Relaxed structures from a DFT study of interstitial H near the interface of Al2O3 on Si(001)

They can include metastable forms and reference structures, such as a clean host or a free molecule. Learned potentials proposed many of the starting structures, and made any amorphous part.

A periodic cell (Al54H5O93Si104, net moment 1 μB), relaxed in r2SCAN:
256
Lattice="10.8885 0 0 0 10.8885 0 0.0498 0.3116 31.9149" pbc="T T T"
O 1.448 4.249 0.032
O 4.032 7.096 0.099
Si 8.369 2.584 0.542
Si 0.235 5.302 0.521
Si 5.105 5.925 0.526
Si 6.007 10.434 0.49
Si 7.737 8.767 0.638
Si 10.695 0.443 0.675
Si 2.56 3.193 0.688
Si 3.043 8.261 0.704
Si 6.873 1.342 1.839
Si 1.38 6.974 1.797
Si 6.803 6.978 1.835
Si 9.561 4.171 1.867
Si 9.494 9.703 1.881
Si 1.429 1.554 1.95
Si 4.103 4.345 1.973
Si 4.312 9.682 1.993
Si 5.517 2.845 3.14
Si 2.84 0.158 3.224
Si 8.203 5.595 3.158
Si 0.034 8.322 3.172
Si 10.892 2.861 3.312
Si 2.707 5.672 3.297
Si 8.214 0.143 3.353
Si 5.543 8.275 3.369
Si 6.852 4.221 4.537
Si 4.158 1.54 4.581
Si 1.375 4.263 4.621
Si 9.556 6.964 4.558
Si 1.419 9.682 4.552
Si 9.576 1.511 4.692
Si 4.107 6.961 4.667
Si 6.882 9.648 4.704
Si 2.78 2.901 5.921
Si 5.495 5.569 5.948
Si 0.086 0.134 5.978
Si 5.486 0.163 5.983
Si 8.182 2.893 5.973
Si 0.013 5.615 5.969
Si 2.742 8.332 5.974
Si 8.249 8.293 6.013
Si 4.131 4.229 7.313
Si 9.528 4.262 7.332
Si 6.846 6.932 7.336
Si 1.392 6.964 7.339
Si 4.12 9.666 7.329
Si 9.612 9.676 7.344
Si 6.846 1.519 7.352
Si 1.464 1.583 7.386
H 2.451 2.257 8.53
Si 2.779 0.088 8.73
Si 8.228 0.143 8.69
Si 5.466 2.874 8.694
Si 10.867 2.891 8.692
Si 2.766 5.583 8.675
Si 8.191 5.595 8.717
Si 0.047 8.318 8.712
Si 5.481 8.301 8.688
Si 4.128 1.49 10.047
Si 1.385 4.228 10.028
Si 6.865 9.66 10.041
Si 9.552 1.504 10.092
Si 6.836 4.222 10.067
Si 4.125 6.933 10.063
Si 9.56 6.977 10.057
Si 1.379 9.66 10.105
Si 5.534 0.168 11.38
Si 2.734 2.838 11.377
Si 8.166 2.855 11.448
Si 0.04 5.615 11.377
Si 5.525 5.605 11.441
Si 2.76 8.286 11.429
Si 8.206 8.315 11.441
Si 0.02 0.14 11.478
Si 4.149 4.168 12.691
Si 9.534 4.289 12.714
Si 4.181 9.681 12.68
Si 1.399 1.516 12.812
Si 1.373 6.931 12.793
Si 6.83 1.478 12.853
Si 6.895 6.959 12.856
Si 9.513 9.677 12.857
Si 2.815 5.511 14.012
Si 10.835 2.936 14.063
Si 5.521 8.413 14.11
Si 2.848 10.985 14.064
Si 5.438 2.856 14.17
Si 8.264 5.566 14.234
Si 10.869 8.273 14.176
Si 8.147 0.141 14.291
Si 4.141 6.964 15.266
Si 1.435 4.186 15.371
Si 1.428 9.672 15.377
Si 9.494 1.654 15.533
Si 6.816 4.189 15.541
Si 4.092 1.466 15.565
Si 9.588 6.936 15.694
Si 6.757 9.674 15.728
Si 0.455 0.602 16.427
Si 2.154 2.28 16.579
Si 2.665 8.133 16.622
Si 5.675 5.895 16.653
Si 0.511 5.801 16.764
Si 7.945 2.724 17.049
Si 7.962 8.09 17.039
Si 5.582 0.425 17.103
O 1.565 7.014 17.172
O 6.841 6.892 17.304
O 6.956 1.378 17.517
H 4.877 5.353 17.769
O 3.595 8.718 17.795
H 0.141 0.312 17.855
O 2.2 2.354 18.242
O 0.426 5.032 18.21
O 8.509 8.746 18.406
O 8.277 3.35 18.478
O 5.183 0.372 18.741
Al 1.613 0.852 19.288
Al 1.068 3.626 19.251
O 1.51 10.026 19.279
Al 7.018 0.886 19.415
Al 3.738 8.27 19.455
O 8.78 0.611 19.605
O 2.511 4.673 19.585
O 5.441 7.625 19.592
O 0.342 2.053 19.681
Al 1.17 6.05 19.75
O 5.435 4.698 19.826
O 7.93 5.62 19.86
Al 8.647 9.637 19.938
Al 6.267 6.165 20.023
O 2.257 7.474 20.004
Al 7.625 3.783 20.148
O 10.699 7.208 20.092
O 6.58 2.295 20.322
O 6.907 10.165 20.325
Al 4.434 0.203 20.428
Al 0.865 8.782 20.355
O 2.89 1.048 20.516
Al 9.83 1.605 20.629
Al 3.915 4.428 20.569
O 0.292 4.68 20.58
Al 9.129 6.636 20.704
O 4.285 9.394 20.712
O 10.178 9.632 20.803
Al 6.029 8.706 20.98
O 8.089 8.112 21.091
O 9.072 3.138 21.162
O 4.139 3.037 21.627
O 6.112 6.63 21.777
O 5.228 0.731 21.933
O 10.618 0.935 22.043
O 3.416 5.499 21.997
Al 2.818 1.91 22.063
Al 5.854 2.501 22.069
O 6.933 4.061 22.055
Al 10.445 4.439 22.147
O 1.387 9.214 22.111
O 9.092 5.694 22.234
O 1.53 3.118 22.378
Al 10.651 10.038 22.516
Al 4.66 6.47 22.748
O 6.226 9.139 22.746
O 7.373 1.671 22.909
Al 8.216 8.448 22.893
Al 6.676 10.932 22.913
Al 8.332 3.121 22.972
Al 2.183 4.649 22.972
O 0.729 5.608 23.057
Al 7.231 5.579 23.098
O 10.005 8.307 23.179
O 2.183 0.895 23.337
O 3.99 7.965 23.265
O 8.362 10.221 23.253
O 10.076 3.173 23.447
Al 2.437 8.773 23.409
Al 0.432 1.81 23.512
Al 10.913 6.995 23.948
O 5.299 2.733 23.967
O 5.495 5.573 23.981
O 7.664 7.15 23.96
O 10.761 10.823 24.244
O 7.957 4.351 24.309
Al 4.991 9.18 24.28
O 3.002 4.132 24.423
O 5.746 10.83 24.507
O 1.474 7.845 24.575
Al 4.762 4.209 24.706
O 3.213 9.762 24.725
Al 9.145 10.489 24.839
Al 2.157 0.448 25.09
Al 5.085 1.426 25.092
O 1.048 2.062 25.297
O 10.258 6.163 25.357
Al 8.877 5.066 25.592
Al 7.408 7.682 25.648
O 5.719 8.29 25.648
O 3.456 1.58 25.704
O 8.562 9.051 25.702
Al 2.322 3.168 25.852
O 8.57 0.617 26.187
Al 2.011 8.445 26.197
O 7.726 6.099 26.445
O 1.444 10.226 26.434
O 4.5 4.348 26.484
O 1.856 4.92 26.544
O 5.886 2.024 26.564
O 9.88 4.228 26.81
O 3.479 7.442 26.758
Al 0.289 5.751 26.912
Al 3.397 5.708 27.06
Al 7.366 1.377 27.176
O 0.809 7.527 27.181
Al 5.193 8.115 27.418
Al 8.236 9.757 27.365
O 2.738 2.9 27.734
Al 4.733 2.869 27.676
O 7.258 8.293 27.681
Al 0.415 10.867 27.739
Al 9.681 2.984 27.993
O 9.946 9.727 27.96
O 7.97 2.656 28.175
Al 7.622 6.593 28.171
O 7.06 10.893 28.214
O 10.622 1.525 28.333
O 5.662 6.547 28.263
O 4.689 9.432 28.378
O 9.445 6.89 28.526
Al 10.652 8.136 28.483
O 0.524 5.232 28.68
O 4.436 1.358 28.772
O 3.323 5.285 28.844
Al 2.707 1.546 28.946
Al 1.913 4.199 28.875
O 1.803 10.944 28.928
O 5.607 3.781 28.954
Al 5.46 10.759 29.117
O 7.966 5.229 29.294
Al 5.008 5.404 29.414
Al 7.289 3.642 29.528
Al 9.819 5.414 29.615
O 9.912 3.52 29.682
O 1.65 2.696 29.894
O 0.575 8.581 29.888
Al 10.855 2.078 30.178
Al 1.409 9.946 30.371
O 5.713 10.925 30.837
O 0.396 0.431 31.026
O 5.533 5.559 31.031
O 7.535 3.16 31.15
O 10.293 6.023 31.165
H 8.21 8.703 31.168
H 3.427 2.88 31.525
O 2.636 9.629 31.491
O 9.788 1.99 31.878

A periodic cell (Al54H5O93Si104, net moment 1 μB), relaxed in r2SCAN:
256
Lattice="10.8885 0 0 0 10.8885 0 0.0498 0.3116 31.9149" pbc="T T T"
O 1.457 4.22 0.013
O 4.048 7.085 0.088
Si 8.385 2.57 0.534
Si 0.248 5.276 0.509
Si 5.115 5.912 0.522
Si 6.014 10.419 0.48
Si 7.741 8.75 0.627
Si 10.706 0.428 0.667
Si 2.572 3.172 0.678
Si 3.053 8.242 0.698
Si 6.893 1.323 1.819
Si 1.395 6.935 1.779
Si 6.811 6.964 1.834
Si 1.44 1.538 1.944
Si 9.573 4.157 1.866
Si 9.501 9.683 1.866
Si 4.112 4.329 1.965
Si 4.322 9.667 1.985
Si 5.547 2.83 3.109
Si 0.039 8.278 3.132
Si 2.851 0.143 3.213
Si 8.213 5.581 3.156
Si 8.22 0.126 3.34
Si 0.015 2.845 3.31
Si 2.715 5.646 3.299
Si 5.549 8.261 3.367
Si 4.197 1.528 4.548
Si 6.862 4.206 4.533
Si 1.425 9.628 4.498
Si 1.382 4.238 4.635
Si 9.565 6.95 4.554
Si 9.577 1.497 4.678
Si 4.111 6.946 4.665
Si 6.892 9.636 4.7
Si 2.841 2.881 5.895
Si 5.496 5.553 5.942
Si 0.071 10.941 5.894
Si 5.495 0.153 5.976
Si 8.194 2.88 5.976
Si 0.026 5.61 5.971
Si 2.751 8.328 5.968
Si 8.252 8.279 6.01
Si 1.681 1.241 7.073
Si 6.843 1.52 7.349
Si 4.132 4.227 7.325
Si 9.49 4.31 7.33
Si 6.832 6.933 7.334
Si 1.395 6.971 7.336
Si 4.133 9.661 7.33
Si 9.608 9.669 7.343
H 0.681 2.171 7.976
Si 2.808 0.087 8.721
Si 8.226 0.151 8.684
Si 5.474 2.887 8.697
Si 2.768 5.597 8.672
Si 8.169 5.623 8.725
Si 0.049 8.326 8.712
Si 5.484 8.299 8.679
Si 10.661 3.11 8.926
Si 4.11 1.526 10.036
Si 6.852 9.676 10.038
Si 6.828 4.239 10.077
Si 1.398 4.299 10.089
Si 4.119 6.948 10.066
Si 9.551 6.996 10.059
Si 1.377 9.684 10.094
Si 9.488 1.507 10.153
Si 5.505 0.188 11.368
Si 2.724 2.853 11.388
Si 5.511 5.62 11.446
Si 0.022 5.655 11.411
Si 2.743 8.302 11.425
Si 8.194 8.335 11.443
Si 10.902 0.151 11.48
Si 8.121 2.87 11.487
Si 4.135 4.188 12.7
Si 9.516 4.304 12.726
Si 4.163 9.697 12.676
Si 1.384 1.53 12.817
Si 1.36 6.968 12.815
Si 6.784 1.492 12.871
Si 6.885 6.974 12.858
Si 9.499 9.696 12.861
Si 2.797 5.532 14.018
Si 10.822 2.952 14.069
Si 5.509 8.431 14.106
Si 2.832 10.999 14.068
Si 5.407 2.873 14.19
Si 8.248 5.581 14.245
Si 10.852 8.302 14.194
Si 8.125 0.157 14.29
Si 4.129 6.985 15.265
Si 1.422 4.201 15.376
Si 1.413 9.695 15.391
Si 9.475 1.669 15.531
Si 4.07 1.476 15.577
Si 6.796 4.204 15.551
Si 9.575 6.951 15.702
Si 6.744 9.685 15.729
Si 0.432 0.621 16.437
Si 2.136 2.293 16.587
Si 2.654 8.151 16.626
Si 5.657 5.914 16.658
Si 0.5 5.815 16.769
Si 7.948 8.102 17.043
Si 5.57 0.434 17.107
Si 7.93 2.736 17.052
O 1.555 7.028 17.173
O 6.827 6.905 17.31
O 6.944 1.388 17.519
H 4.85 5.38 17.772
O 3.589 8.727 17.799
H 0.115 0.33 17.864
O 2.192 2.365 18.249
O 0.422 5.043 18.213
O 8.498 8.758 18.408
O 8.27 3.356 18.481
O 5.177 0.374 18.746
Al 1.606 0.859 19.293
Al 1.061 3.634 19.256
O 1.499 10.034 19.277
Al 7.012 0.89 19.417
Al 3.735 8.275 19.457
O 8.774 0.616 19.606
O 2.506 4.68 19.588
O 5.436 7.63 19.594
O 0.336 2.06 19.686
O 5.432 4.703 19.824
Al 1.166 6.056 19.753
O 7.926 5.625 19.861
Al 8.641 9.643 19.942
Al 6.264 6.17 20.022
O 2.252 7.481 20.004
O 10.694 7.215 20.093
Al 7.618 3.788 20.151
O 6.574 2.299 20.323
O 6.901 10.171 20.332
Al 4.429 0.205 20.432
Al 0.86 8.788 20.354
O 2.885 1.051 20.518
Al 9.824 1.609 20.631
Al 3.913 4.433 20.568
O 0.286 4.687 20.582
Al 9.126 6.64 20.706
O 4.28 9.397 20.717
O 10.173 9.637 20.804
Al 6.025 8.709 20.984
O 8.085 8.116 21.092
O 9.067 3.142 21.164
O 4.136 3.041 21.626
O 6.109 6.633 21.777
O 5.223 0.734 21.936
O 10.614 0.938 22.044
O 3.414 5.503 21.996
Al 2.815 1.915 22.064
Al 5.85 2.503 22.071
O 6.929 4.064 22.055
Al 10.442 4.442 22.149
O 1.384 9.219 22.11
O 9.089 5.697 22.235
O 1.526 3.122 22.376
Al 10.648 10.041 22.517
Al 4.658 6.471 22.748
O 6.224 9.14 22.748
O 7.371 1.673 22.907
Al 8.214 8.45 22.894
Al 6.674 10.934 22.913
Al 8.329 3.123 22.972
Al 2.181 4.651 22.971
O 0.727 5.611 23.058
Al 7.229 5.581 23.098
O 10.004 8.308 23.179
O 2.181 0.898 23.336
O 3.989 7.966 23.264
O 8.361 10.223 23.252
O 10.073 3.175 23.448
Al 2.436 8.775 23.407
Al 0.43 1.813 23.513
Al 10.912 6.996 23.948
O 5.298 2.733 23.966
O 5.494 5.574 23.981
O 7.662 7.152 23.96
O 10.76 10.823 24.244
O 7.955 4.351 24.309
Al 4.99 9.181 24.28
O 3.002 4.129 24.419
O 5.747 10.83 24.509
O 1.474 7.846 24.572
Al 4.761 4.209 24.705
O 3.214 9.765 24.72
Al 9.145 10.49 24.839
Al 2.156 0.448 25.088
Al 5.084 1.426 25.09
O 1.047 2.062 25.297
O 10.257 6.162 25.356
Al 8.877 5.063 25.591
Al 7.407 7.681 25.649
O 5.718 8.289 25.648
O 3.456 1.58 25.703
O 8.56 9.052 25.7
Al 2.322 3.168 25.85
O 8.575 0.618 26.185
Al 2.011 8.441 26.195
O 7.726 6.097 26.444
O 1.444 10.222 26.43
O 4.5 4.347 26.483
O 1.857 4.92 26.535
O 5.887 2.023 26.56
O 9.881 4.224 26.808
O 3.479 7.438 26.757
Al 0.291 5.745 26.909
Al 3.395 5.704 27.06
Al 7.366 1.374 27.172
O 0.81 7.522 27.178
Al 5.192 8.109 27.416
Al 8.238 9.753 27.365
O 2.739 2.899 27.732
Al 4.733 2.866 27.672
O 7.261 8.288 27.681
Al 0.417 10.859 27.736
Al 9.684 2.976 27.988
O 9.947 9.721 27.96
O 7.973 2.65 28.173
Al 7.624 6.587 28.17
O 7.059 10.889 28.208
O 10.626 1.516 28.329
O 5.664 6.543 28.263
O 4.687 9.427 28.374
O 9.448 6.882 28.523
Al 10.653 8.129 28.481
O 0.529 5.225 28.676
O 4.438 1.353 28.765
O 3.325 5.279 28.844
Al 2.709 1.538 28.938
Al 1.916 4.192 28.882
O 1.809 10.934 28.922
O 5.609 3.775 28.95
Al 5.461 10.754 29.111
O 7.969 5.222 29.29
Al 5.011 5.398 29.412
Al 7.291 3.636 29.525
Al 9.823 5.404 29.609
O 9.919 3.512 29.675
O 1.656 2.683 29.892
O 0.579 8.57 29.885
Al 10.86 2.068 30.173
Al 1.418 9.933 30.365
O 5.714 10.916 30.829
O 0.406 0.417 31.019
O 5.543 5.543 31.029
O 7.548 3.155 31.145
O 10.3 6.005 31.16
H 8.211 8.679 31.158
H 3.443 2.855 31.521
O 2.641 9.611 31.488
O 9.805 1.98 31.867

A periodic cell (Al54H5O93Si104, charge +1), relaxed in r2SCAN:
256
Lattice="10.8885 0 0 0 10.8885 0 0.0498 0.3116 31.9149" pbc="T T T"
O 1.465 4.263 0.022
O 4.039 7.108 0.105
Si 8.372 2.587 0.533
Si 0.245 5.305 0.505
Si 5.109 5.932 0.516
Si 6.011 10.439 0.475
Si 7.743 8.773 0.617
Si 10.697 0.447 0.662
Si 2.571 3.2 0.669
Si 3.045 8.27 0.702
Si 6.868 1.346 1.827
Si 1.385 6.973 1.789
Si 6.813 6.985 1.818
Si 1.435 1.565 1.931
Si 9.576 4.172 1.852
Si 9.495 9.705 1.867
Si 4.109 4.35 1.965
Si 4.319 9.695 1.983
Si 5.517 2.849 3.132
Si 8.222 5.603 3.13
Si 2.848 0.179 3.204
Si 0.037 8.323 3.155
Si 8.208 0.145 3.332
Si 0.009 2.861 3.302
Si 2.71 5.67 3.289
Si 5.553 8.284 3.349
Si 6.881 4.223 4.503
Si 9.562 6.966 4.546
Si 1.418 9.702 4.513
Si 4.157 1.551 4.584
Si 1.385 4.256 4.617
Si 4.113 6.973 4.641
Si 9.568 1.508 4.667
Si 6.885 9.653 4.693
Si 0.073 0.133 5.949
Si 2.761 2.887 5.948
Si 5.533 5.584 5.892
Si 2.764 8.379 5.93
Si 5.492 0.171 5.973
Si 8.193 2.897 5.962
Si 0.023 5.609 5.952
Si 8.253 8.293 5.998
Si 4.198 4.219 7.25
Si 1.419 1.497 7.323
Si 6.848 1.528 7.343
Si 9.549 4.256 7.33
Si 6.857 6.931 7.32
Si 1.379 7.03 7.272
Si 4.115 9.701 7.329
Si 9.611 9.673 7.332
Si 3.008 5.827 8.453
Si 2.749 0.137 8.705
Si 8.218 0.133 8.676
Si 10.849 2.796 8.657
Si 5.479 2.889 8.699
Si 8.198 5.589 8.708
Si 0.055 8.333 8.714
Si 5.5 8.329 8.664
H 2.092 4.808 9.264
Si 4.113 1.507 10.026
Si 9.554 6.982 10.039
Si 6.863 9.671 10.044
Si 9.53 1.468 10.107
Si 6.848 4.225 10.069
Si 4.181 6.99 10.101
Si 1.39 9.678 10.096
Si 1.157 3.996 10.257
Si 5.508 0.175 11.369
Si 10.869 5.635 11.43
Si 2.744 8.296 11.432
Si 8.201 8.312 11.442
Si 10.903 0.119 11.488
Si 2.754 2.783 11.452
Si 8.155 2.844 11.452
Si 5.538 5.595 11.452
Si 4.149 4.177 12.711
Si 4.174 9.68 12.685
Si 9.5 4.268 12.75
Si 1.38 6.925 12.806
Si 1.38 1.474 12.856
Si 6.812 1.471 12.852
Si 6.897 6.957 12.867
Si 9.505 9.665 12.867
Si 2.809 5.506 14.033
Si 10.828 2.925 14.083
Si 5.52 8.414 14.112
Si 2.843 10.959 14.096
Si 5.429 2.848 14.182
Si 10.861 8.262 14.186
Si 8.243 5.559 14.264
Si 8.134 11.022 14.291
Si 4.135 6.971 15.269
Si 1.429 4.174 15.385
Si 1.411 9.658 15.399
Si 9.477 1.645 15.539
Si 4.084 1.457 15.578
Si 6.794 4.181 15.563
Si 9.584 6.927 15.706
Si 6.75 9.672 15.736
Si 0.431 0.59 16.442
Si 2.142 2.263 16.594
Si 2.657 8.127 16.637
Si 5.66 5.898 16.666
Si 0.505 5.789 16.778
Si 7.958 8.089 17.045
Si 5.576 0.42 17.12
Si 7.934 2.717 17.062
O 1.564 6.998 17.171
O 6.839 6.888 17.292
O 6.951 1.371 17.522
H 4.852 5.37 17.781
O 3.599 8.708 17.797
H 0.105 0.292 17.862
O 2.202 2.339 18.25
O 0.417 5.017 18.214
O 8.511 8.747 18.403
O 8.278 3.351 18.479
O 5.174 0.364 18.747
Al 1.616 0.845 19.312
Al 1.062 3.621 19.267
O 1.508 10.022 19.267
Al 7.019 0.878 19.433
Al 3.748 8.26 19.461
O 8.78 0.608 19.607
O 2.508 4.667 19.584
O 5.452 7.622 19.581
O 0.339 2.045 19.68
O 5.428 4.7 19.819
Al 1.174 6.045 19.766
O 7.93 5.618 19.86
Al 8.649 9.632 19.945
Al 6.268 6.16 20.03
O 2.261 7.47 20
O 10.702 7.204 20.091
Al 7.63 3.781 20.16
O 6.58 2.296 20.321
O 6.906 10.156 20.323
Al 0.869 8.78 20.355
Al 4.433 11.079 20.444
O 2.891 1.038 20.531
Al 9.829 1.599 20.636
Al 3.914 4.426 20.572
O 0.291 4.676 20.587
Al 9.133 6.631 20.71
O 4.29 9.381 20.719
O 10.184 9.631 20.799
Al 6.037 8.692 20.989
O 8.094 8.11 21.092
O 9.074 3.133 21.164
O 4.142 3.034 21.625
O 6.108 6.64 21.775
O 5.235 0.727 21.936
O 10.627 0.931 22.042
O 3.416 5.499 21.996
Al 2.821 1.913 22.073
Al 5.855 2.5 22.073
O 6.935 4.063 22.052
O 1.393 9.214 22.107
Al 10.45 4.436 22.158
O 9.094 5.689 22.236
O 1.533 3.12 22.379
Al 10.655 10.035 22.517
Al 4.659 6.47 22.75
O 6.235 9.138 22.75
O 7.375 1.671 22.909
Al 8.22 8.449 22.897
Al 6.682 10.931 22.92
Al 8.335 3.12 22.977
Al 2.186 4.649 22.977
O 0.731 5.609 23.059
Al 7.234 5.577 23.103
O 10.01 8.306 23.176
O 2.186 0.894 23.341
O 3.994 7.966 23.266
O 8.37 10.223 23.25
Al 2.442 8.775 23.41
Al 0.434 1.802 23.52
O 10.079 3.167 23.451
O 5.3 2.732 23.964
O 5.5 5.571 23.977
Al 10.918 6.997 23.95
O 7.669 7.148 23.96
O 10.765 10.823 24.244
O 7.96 4.349 24.311
Al 4.995 9.179 24.283
O 3.006 4.133 24.427
O 5.753 10.829 24.511
O 1.478 7.848 24.574
Al 4.767 4.208 24.707
O 3.22 9.763 24.725
Al 9.15 10.49 24.839
Al 2.166 0.447 25.093
Al 5.09 1.425 25.091
O 1.051 2.058 25.302
O 10.261 6.165 25.358
Al 8.88 5.068 25.592
Al 7.412 7.682 25.649
O 5.724 8.289 25.649
O 3.463 1.581 25.704
O 8.567 9.052 25.7
Al 2.326 3.165 25.851
O 8.581 0.618 26.187
Al 2.016 8.445 26.197
O 7.729 6.1 26.445
O 1.45 10.225 26.432
O 4.507 4.35 26.484
O 5.893 2.026 26.56
O 1.859 4.916 26.552
O 9.883 4.232 26.81
O 3.483 7.442 26.755
Al 0.292 5.753 26.912
Al 3.402 5.709 27.056
Al 7.371 1.377 27.171
O 0.815 7.527 27.183
Al 5.196 8.114 27.416
Al 8.242 9.757 27.364
O 2.744 2.898 27.73
Al 4.739 2.87 27.671
O 7.263 8.295 27.682
Al 0.417 10.87 27.728
Al 9.683 2.985 27.987
O 9.952 9.729 27.963
O 7.974 2.654 28.174
Al 7.625 6.595 28.17
O 7.064 10.894 28.21
O 10.63 1.529 28.327
O 5.668 6.549 28.263
O 4.688 9.428 28.379
O 9.449 6.893 28.527
Al 10.657 8.136 28.484
O 0.525 5.232 28.682
O 4.441 1.358 28.767
O 3.327 5.286 28.841
Al 2.712 1.545 28.938
Al 1.918 4.2 28.857
O 1.804 10.945 28.925
O 5.61 3.779 28.954
Al 5.464 10.76 29.104
O 7.969 5.231 29.295
Al 5.011 5.403 29.406
Al 7.293 3.642 29.521
Al 9.821 5.415 29.608
O 9.913 3.518 29.682
O 1.659 2.699 29.891
O 0.576 8.575 29.897
Al 10.864 2.079 30.159
Al 1.41 9.945 30.362
O 5.713 10.928 30.827
O 0.396 0.433 31.02
O 5.53 5.561 31.028
O 7.532 3.167 31.15
O 10.29 6.025 31.163
H 8.218 8.707 31.151
H 3.446 2.886 31.517
O 2.627 9.641 31.5
O 9.786 1.99 31.88
